Relaxed structures: Pa-3 ZnSe2(100) on P4/nmm NdOBr(001)

2 cells of ZnSe2(100) on 5 of NdOBr(001), with [01-1] along [120]; the film is strained by +1.9% and +1.9% in the plane and −1.6% along its normal. The learned potential PET-MAD placed the film on the substrate, for up to three pairs of terminations. DFT then relaxed up to 6 Å on each side of the interface, with the rest of the substrate held and the rest of the film rigid, and the same atoms of each slab alone.

The interface (30 Br, 30 Nd, 30 O, 64 Se and 32 Zn atoms), relaxed in r2SCAN+rVV10:
186
Lattice="4.0469 8.0938 0 -8.0938 4.0469 0 0 0 60.48" pbc="T T F"
Br -6.072 4.049 6.796
Br -2.025 4.049 6.796
Br 2.022 4.049 6.796
Br -2.025 8.096 6.796
Br 2.022 8.096 6.796
Nd -4.046 2.024 8.424
Nd 0.001 2.024 8.424
Nd -4.046 6.071 8.424
Nd 0.001 6.071 8.424
Nd -4.046 10.118 8.424
O -2.019 2.025 9.66
O -8.09 4.048 9.662
O -4.043 4.048 9.662
O 0.004 4.049 9.662
O -6.066 6.071 9.66
O -2.019 6.071 9.66
O 2.028 6.071 9.66
O -4.043 8.095 9.662
O 0.004 8.095 9.662
O -2.019 10.118 9.66
Nd -6.069 4.049 10.902
Nd -2.022 4.049 10.902
Nd 2.025 4.049 10.902
Nd -2.022 8.096 10.902
Nd 2.025 8.096 10.902
Br -4.047 2.023 12.436
Br 0 2.023 12.436
Br -4.047 6.07 12.436
Br 0 6.07 12.436
Br -4.047 10.117 12.436
Br -6.07 4.047 14.548
Br -2.023 4.047 14.548
Br 2.023 4.047 14.548
Br -2.023 8.094 14.548
Br 2.023 8.094 14.548
Nd -4.047 2.023 16.062
Nd 0 2.023 16.062
Nd -4.047 6.07 16.062
Nd 0 6.07 16.062
Nd -4.047 10.117 16.062
O 0 0 17.242
O -2.023 2.023 17.242
O -4.047 4.047 17.242
O 0 4.047 17.242
O -6.07 6.07 17.242
O -2.023 6.07 17.242
O 2.023 6.07 17.242
O -4.047 8.094 17.242
O 0 8.094 17.242
O -2.023 10.117 17.242
Nd -6.07 4.047 18.422
Nd -2.023 4.047 18.422
Nd 2.023 4.047 18.422
Nd -2.023 8.094 18.422
Nd 2.023 8.094 18.422
Br -4.047 2.023 19.936
Br 0 2.023 19.936
Br -4.047 6.07 19.936
Br 0 6.07 19.936
Br -4.047 10.117 19.936
Br -6.07 4.047 22.048
Br -2.023 4.047 22.048
Br 2.023 4.047 22.048
Br -2.023 8.094 22.048
Br 2.023 8.094 22.048
Nd -4.045 2.024 23.575
Nd -0.001 2.023 23.582
Nd -4.048 6.066 23.57
Nd 0.001 6.068 23.575
Nd -4.048 10.119 23.569
O 2.025 6.069 24.744
O -4.046 8.089 24.745
O -2.025 2.024 24.759
O -4.048 4.05 24.753
O 0.002 4.043 24.764
O -6.069 6.066 24.767
O -2.022 6.069 24.752
O 0 8.097 24.756
O 4.046 8.091 24.761
O -2.026 10.119 24.754
Nd -6.07 4.043 25.936
Nd -2.027 4.049 25.938
Nd -6.061 8.096 25.931
Nd -2.029 8.093 25.923
Nd 2.021 8.09 25.937
Br -4.064 2.093 27.52
Br 0.05 6.091 27.501
Br -4.093 10.058 27.521
Br -0.042 1.982 27.558
Br -3.992 6.065 27.55
Se -1.166 4.837 30.501
Se -6.195 6.867 30.54
Se -0.23 8.339 30.528
Se -2.625 11.241 30.688
Zn 0.216 1.302 31.526
Zn -4.396 2.54 31.523
Zn 1.07 4.999 31.539
Zn -2.24 7.235 31.588
Se 1.543 7.426 31.829
Se -3.672 9.421 31.828
Se -1.828 2.996 31.857
Se -4.441 5.905 31.853
Se 1.21 4.101 33.842
Se -7.454 4.585 33.807
Se -1.428 6.549 33.825
Se -0.728 10.095 33.884
Zn -5.267 6.049 34.322
Zn -3.359 9.98 34.319
Zn -1.369 3.881 34.435
Zn 0.782 7.942 34.362
Se -1.178 1.344 35.101
Se -3.886 3.848 35.075
Se 2.174 5.861 35.102
Se -3.195 7.45 35.124
Se -0.858 4.835 36.834
Se -6.204 6.436 36.837
Se -0.134 8.459 36.837
Se -2.881 10.905 36.834
Zn -0.286 0.932 37.513
Zn -4.33 2.956 37.515
Zn 1.741 4.98 37.515
Zn -2.309 7.002 37.513
Se -1.737 3.104 38.194
Se -4.479 5.549 38.198
Se 1.591 7.573 38.198
Se -3.76 9.174 38.194
Se 1.292 4.117 39.925
Se -7.519 4.54 39.923
Se -1.448 6.564 39.923
Se -0.731 10.187 39.925
Zn -1.306 3.969 40.604
Zn -5.348 6.001 40.604
Zn 0.722 8.025 40.604
Zn -3.329 10.04 40.604
Se -1.151 1.378 41.284
Se -3.898 3.826 41.284
Se 2.173 5.849 41.284
Se -3.175 7.449 41.284
Se -0.858 4.835 43.012
Se -6.204 6.436 43.015
Se -0.134 8.459 43.015
Se -2.881 10.905 43.012
Zn -0.286 0.932 43.691
Zn -4.33 2.956 43.693
Zn 1.741 4.98 43.693
Zn -2.309 7.002 43.691
Se -1.737 3.104 44.372
Se -4.479 5.549 44.376
Se 1.591 7.573 44.376
Se -3.76 9.174 44.372
Se 1.292 4.117 46.104
Se -7.519 4.54 46.101
Se -1.448 6.564 46.101
Se -0.731 10.187 46.104
Zn -1.306 3.969 46.782
Zn -5.348 6.001 46.782
Zn 0.722 8.025 46.782
Zn -3.329 10.04 46.782
Se -1.151 1.378 47.463
Se -3.898 3.826 47.462
Se 2.173 5.849 47.462
Se -3.175 7.449 47.463
Se -0.859 4.854 49.171
Se -6.226 6.435 49.171
Se -0.155 8.459 49.171
Se -2.882 10.924 49.171
Zn -0.212 0.926 49.935
Zn -4.387 2.905 49.935
Zn 1.683 4.929 49.935
Zn -2.236 6.996 49.935
Se -1.748 3.075 50.45
Se -4.449 5.545 50.451
Se 1.622 7.568 50.451
Se -3.771 9.145 50.45
Se 1.268 4.187 52.424
Se -7.525 4.622 52.421
Se -1.455 6.646 52.421
Se -0.756 10.257 52.424
Zn -1.579 3.967 52.735
Zn -5.12 6.16 52.734
Zn 0.951 8.183 52.734
Zn -3.603 10.037 52.735
Se -1.232 1.516 53.681
Se -3.93 3.992 53.69
Se 2.14 6.016 53.69
Se -3.256 7.586 53.681

The strained slab of Pa-3 ZnSe2(100) alone (64 Se and 32 Zn atoms), relaxed in r2SCAN+rVV10:
96
Lattice="4.0469 8.0938 0 -8.0938 4.0469 0 0 0 38.4" pbc="T T F"
Se -1.096 4.91 7.621
Se -6.203 6.782 7.634
Se -0.228 8.385 7.609
Se -2.737 11.146 7.719
Zn 0.184 1.228 8.616
Zn -4.464 2.613 8.599
Zn 1.159 4.996 8.644
Zn -2.208 7.179 8.675
Se -1.816 3.041 8.92
Se 1.549 7.482 8.923
Se -4.46 5.812 8.957
Se -3.7 9.346 8.96
Se 1.229 4.091 10.931
Se -7.453 4.57 10.908
Se -1.415 6.551 10.923
Se -0.734 10.113 10.952
Zn -5.26 6.025 11.422
Zn 0.792 7.958 11.438
Zn -3.362 9.977 11.425
Zn -1.366 3.892 11.483
Se -1.179 1.352 12.18
Se -3.88 3.842 12.167
Se 2.174 5.858 12.192
Se -3.191 7.442 12.214
Se -0.859 4.832 13.915
Se -6.206 6.433 13.918
Se -0.135 8.456 13.918
Se -2.882 10.902 13.915
Zn -0.287 0.929 14.594
Zn -4.331 2.953 14.596
Zn 1.739 4.977 14.596
Zn -2.311 6.999 14.594
Se -1.738 3.101 15.275
Se -4.48 5.546 15.279
Se 1.59 7.57 15.279
Se -3.761 9.171 15.275
Se 1.291 4.114 17.006
Se -7.52 4.537 17.004
Se -1.45 6.561 17.004
Se -0.733 10.184 17.006
Zn -1.308 3.966 17.685
Zn -5.349 5.998 17.685
Zn 0.721 8.022 17.685
Zn -3.331 10.037 17.685
Se -1.153 1.375 18.365
Se -3.899 3.822 18.364
Se 2.171 5.846 18.364
Se -3.176 7.446 18.365
Se -0.859 4.832 20.093
Se -6.206 6.433 20.096
Se -0.135 8.456 20.096
Se -2.882 10.902 20.093
Zn -0.287 0.929 20.772
Zn -4.331 2.953 20.774
Zn 1.739 4.977 20.774
Zn -2.311 6.999 20.772
Se -1.738 3.101 21.453
Se -4.48 5.546 21.457
Se 1.59 7.57 21.457
Se -3.761 9.171 21.453
Se 1.291 4.114 23.184
Se -7.52 4.537 23.182
Se -1.45 6.561 23.182
Se -0.733 10.184 23.184
Zn -1.308 3.966 23.863
Zn -5.349 5.998 23.863
Zn 0.721 8.022 23.863
Zn -3.331 10.037 23.863
Se -1.153 1.375 24.543
Se -3.899 3.822 24.543
Se 2.171 5.846 24.543
Se -3.176 7.446 24.543
Se -0.86 4.851 26.252
Se -6.227 6.432 26.251
Se -0.157 8.456 26.251
Se -2.884 10.921 26.252
Zn -0.214 0.923 27.015
Zn -4.388 2.902 27.016
Zn 1.682 4.926 27.016
Zn -2.237 6.993 27.015
Se -1.749 3.071 27.531
Se -4.45 5.542 27.532
Se 1.62 7.565 27.532
Se -3.773 9.142 27.531
Se 1.266 4.184 29.505
Se -7.527 4.619 29.502
Se -1.456 6.642 29.502
Se -0.757 10.254 29.505
Zn -1.581 3.964 29.816
Zn -5.121 6.157 29.815
Zn 0.949 8.18 29.815
Zn -3.604 10.034 29.816
Se -1.234 1.513 30.761
Se -3.932 3.989 30.77
Se 2.139 6.013 30.77
Se -3.257 7.583 30.761
